Relaxed point defects in PrThAl4 (P6/mmm)

Each is one defect in a periodic cell, named by the atoms that it adds and removes. Nearby atoms may have rearranged, and its site needn't be the most stable one. Unless it was free, the lattice is the bulk crystal's, which may come from another functional.

One interstitial H atom (Al12HPr3Th3), relaxed in r2SCAN with the lattice free:
19
Lattice="-6.6102 -3.8164 0 6.6102 -3.8164 0 0 0 8.5239" pbc="T T T"
Pr 2.202 -3.93 0.096
Pr -6.561 -3.842 0.096
Pr -2.255 -3.842 0.096
Al -0.003 -5.142 2.248
Al -0.001 -2.599 2.243
Al 4.406 -2.599 2.243
Al -2.202 -1.326 2.248
Al 2.202 -1.33 2.248
Al -4.408 -2.599 2.354
Th -2.168 -3.892 4.368
Th 2.202 -3.83 4.368
Th -0.037 -0.076 4.368
Al -0.018 -5.134 6.44
Al -4.408 -2.599 6.443
Al -2.187 -1.317 6.44
Al 2.202 -1.347 6.44
Al -0.001 -2.599 6.489
Al 4.406 -2.599 6.489
H -4.408 -2.599 8.307
